Relaxed structures from a DFT study of the aqueous equilibrium [VF5(OH)]⁻ ⇌ [VOF5]²⁻ + H⁺

They can include metastable forms and fragments. Learned potentials proposed many of the starting structures.

A dissolved species (5 F, 1 H, 1 O and 1 V atoms, charge -1, singlet), relaxed in B3LYP-D4 in a continuum of water:
8
pbc="F F F"
V -0.07 -0.187 -0.196
F -1.078 0.358 -1.565
F 1.401 0.124 -1.2
F 0.04 -1.91 -0.802
F -1.576 -0.712 0.657
F 0.952 -0.738 1.196
O -0.063 1.421 0.539
H 0.394 1.644 1.371

A dissolved species (5 F, 1 O and 1 V atoms, charge -2, singlet), relaxed in B3LYP-D4 in a continuum of water:
7
pbc="F F F"
V 0.097 0 -0.137
F -0.273 1.814 -0.167
F -1.067 0.002 1.518
F -1.495 -0.321 -1.026
F 1.473 0.318 1.059
F 0.251 -1.814 0.197
O 1.015 0.002 -1.445

A dissolved species with 12 outer waters (5 F, 24 H, 13 O and 1 V atoms, charge -2, singlet), relaxed in B3LYP-D4 in a continuum of water:
43
pbc="F F F"
V -1.148 0.727 -2.4
F -0.33 2.346 -2.121
F -1.764 1.058 -0.356
F -2.717 1.548 -2.754
F 0.338 -0.071 -1.56
F -2.023 -0.865 -2.13
O -0.666 0.479 -3.879
O 3.686 2.829 -0.883
H 3.1 2.184 -0.411
H 4.493 2.331 -1.085
O -4.036 2.326 0.171
H -3.193 1.858 -0.048
H -3.963 2.529 1.114
O -0.898 0.295 3.413
H -1.324 -0.238 2.682
H -1.599 0.464 4.061
O -0.208 2.23 1.48
H -0.795 1.872 0.771
H -0.424 1.672 2.258
O 1.345 -1.043 4.207
H 0.495 -0.584 3.99
H 1.079 -1.897 4.581
O 1.975 1.075 0.322
H 1.477 0.674 -0.42
H 1.264 1.552 0.825
O 0.31 -2.26 0.111
H 1.079 -2.032 0.696
H 0.298 -1.54 -0.553
O 2.383 -1.356 1.647
H 2.316 -0.455 1.253
H 2.044 -1.257 2.568
O -1.902 -1.023 1.296
H -1.157 -1.577 0.97
H -1.917 -0.27 0.655
O -1.338 -3.271 -3.383
H -0.815 -3.742 -2.697
H -1.584 -2.426 -2.962
O 0.183 -4.531 -1.383
H -0.354 -5.172 -0.892
H 0.268 -3.751 -0.777
O 2.096 3.258 -3.152
H 1.23 2.934 -2.84
H 2.694 3.119 -2.383

A dissolved species with 12 outer waters (5 F, 24 H, 13 O and 1 V atoms, charge -2, singlet), relaxed in B3LYP-D4 in a continuum of water:
43
pbc="F F F"
V 0.623 -1.197 1.651
F 1.759 0.301 1.79
F 1.013 -1.416 3.623
F -0.764 -0.134 2.285
F 2.083 -2.251 1.418
F -0.449 -2.683 1.85
O 0.292 -0.956 0.114
O -0.454 -3.982 -2.425
H 0.103 -3.186 -2.591
H -0.953 -4.116 -3.244
O -2.995 -0.58 -1.245
H -2.725 0.092 -0.583
H -2.673 -1.445 -0.891
O 0.809 0.71 5.22
H 0.876 -0.09 4.644
H 0.85 1.455 4.584
O 2.336 1.495 -0.656
H 1.436 1.727 -0.986
H 2.177 1.061 0.206
O -1.183 0.181 -3.192
H -0.448 -0.467 -3.096
H -1.87 -0.138 -2.555
O 0.872 -1.583 -2.535
H 1.772 -1.193 -2.665
H 0.674 -1.387 -1.596
O -2.119 -3.069 -0.373
H -1.533 -3.411 -1.088
H -1.537 -2.971 0.406
O 3.286 -0.279 -2.511
H 3.511 0.244 -3.296
H 2.981 0.385 -1.838
O -1.4 3.582 2.204
H -1.288 4.389 1.679
H -1.689 2.895 1.556
O -1.979 1.471 0.486
H -1.312 1.705 -0.203
H -1.516 0.864 1.103
O -0.215 2.095 -1.55
H -0.339 2.977 -1.931
H -0.552 1.452 -2.234
O 1.063 2.629 3.122
H 0.2 2.964 2.787
H 1.279 1.862 2.556
